Relaxed structures: Si0.40625Ge0.59375/Ge on Si0.4375Ge0.5625(001)

Each layer is strained to the substrate's lattice, and an alloy is one quasirandom cell.

Bulk Si0.40625Ge0.59375, strained in its (001) plane (19 Ge and 13 Si atoms), relaxed in r2SCAN+rVV10:
32
Lattice="7.856 0 0 0 7.856 0 0 0 11.1062" pbc="T T T"
Si 3.931 3.925 0.637
Si 0.025 0 0.708
Si 3.903 0.004 0.662
Ge 7.851 3.929 0.682
Ge 5.882 0.026 2.05
Ge 2.001 3.937 2.049
Si 1.975 7.849 2.028
Ge 5.853 3.901 2.073
Ge 1.971 1.93 3.431
Si 5.884 1.958 3.459
Ge 1.999 5.928 3.454
Ge 5.86 5.896 3.483
Ge 3.95 1.95 4.848
Ge 7.833 1.955 4.843
Ge 0.013 5.9 4.868
Si 3.917 5.904 4.87
Ge 3.901 3.949 6.245
Ge 7.852 0.004 6.311
Ge 0.027 3.923 6.281
Ge 3.931 7.832 6.275
Si 1.98 0.024 7.662
Si 1.977 3.903 7.666
Ge 5.88 3.958 7.674
Si 5.875 7.828 7.669
Ge 5.858 1.931 9.042
Si 2 1.96 9.014
Ge 1.994 5.895 9.018
Si 5.861 5.925 9.047
Ge 0.035 1.93 10.4
Si 3.897 1.957 10.422
Si 3.947 5.9 10.426
Ge 7.833 5.927 10.406

A superlattice of the two layers (77 Ge and 19 Si atoms), relaxed in r2SCAN:
96
Lattice="7.856 0 0 0 7.856 0 0 0 33.8262" pbc="T T T"
Si 3.91 0.004 0.683
Si 3.932 3.924 0.663
Ge 7.85 3.93 0.677
Si 0.019 7.854 0.692
Si 1.967 7.854 2.02
Ge 5.889 0.02 2.054
Ge 1.996 3.932 2.055
Ge 5.858 3.907 2.081
Ge 1.968 1.927 3.434
Si 5.887 1.957 3.459
Ge 1.996 5.932 3.45
Ge 5.862 5.898 3.492
Ge 3.952 1.95 4.846
Ge 7.832 1.954 4.848
Ge 0.015 5.901 4.873
Si 3.915 5.904 4.87
Ge 3.9 3.95 6.245
Ge 7.852 0.005 6.315
Ge 0.028 3.922 6.284
Ge 3.93 7.832 6.276
Si 1.981 0.025 7.663
Si 1.978 3.902 7.667
Ge 5.879 3.959 7.675
Si 5.874 7.828 7.67
Ge 5.857 1.93 9.041
Si 2 1.96 9.012
Ge 1.994 5.896 9.017
Si 5.861 5.927 9.047
Ge 0.036 1.929 10.397
Si 3.895 1.956 10.418
Si 3.947 5.902 10.423
Ge 7.833 5.929 10.404
Si 3.931 3.926 11.733
Si 0.027 0.001 11.812
Si 3.901 0.004 11.762
Ge 7.851 3.929 11.785
Ge 5.879 0.028 13.146
Ge 2.005 3.94 13.146
Si 1.978 7.847 13.133
Ge 5.849 3.901 13.17
Ge 1.975 1.936 14.526
Si 5.88 1.958 14.556
Ge 2.005 5.925 14.561
Ge 5.854 5.898 14.574
Ge 7.834 1.961 15.933
Ge 3.949 1.954 15.953
Ge 0.004 5.896 15.957
Si 3.926 5.903 15.98
Ge 7.852 0.005 17.383
Ge 0.001 3.924 17.373
Ge 3.926 3.949 17.359
Ge 3.932 7.835 17.378
Ge 1.965 0.002 18.806
Ge 1.968 3.926 18.801
Ge 5.888 3.932 18.8
Ge 5.89 7.852 18.814
Ge 1.967 1.965 20.236
Ge 5.889 1.967 20.234
Ge 1.963 5.891 20.233
Ge 5.893 5.889 20.24
Ge 0 1.965 21.664
Ge 3.928 1.965 21.668
Ge 0.001 5.89 21.667
Ge 3.927 5.891 21.667
Ge 0 0.001 23.096
Ge 3.928 0 23.097
Ge 0.001 3.927 23.097
Ge 3.928 3.928 23.098
Ge 1.964 0 24.529
Ge 5.893 -0.001 24.528
Ge 1.964 3.927 24.528
Ge 5.893 3.928 24.528
Ge 1.964 1.964 25.96
Ge 5.893 1.964 25.959
Ge 1.964 5.891 25.959
Ge 5.893 5.891 25.959
Ge 0 1.965 27.391
Ge 3.928 1.966 27.389
Ge 0 5.891 27.391
Ge 3.929 5.89 27.389
Ge 3.927 -0.001 28.815
Ge -0.001 3.928 28.825
Ge 3.929 3.928 28.824
Ge 0.001 7.855 28.821
Ge 5.889 0 30.245
Ge 1.967 7.854 30.248
Ge 1.964 3.929 30.255
Ge 5.892 3.927 30.261
Ge 1.966 1.959 31.678
Ge 5.891 1.954 31.685
Ge 1.968 5.896 31.685
Ge 5.888 5.902 31.682
Ge 0.004 1.934 33.111
Ge 3.925 1.959 33.122
Ge 3.931 5.896 33.129
Ge 7.854 5.921 33.109
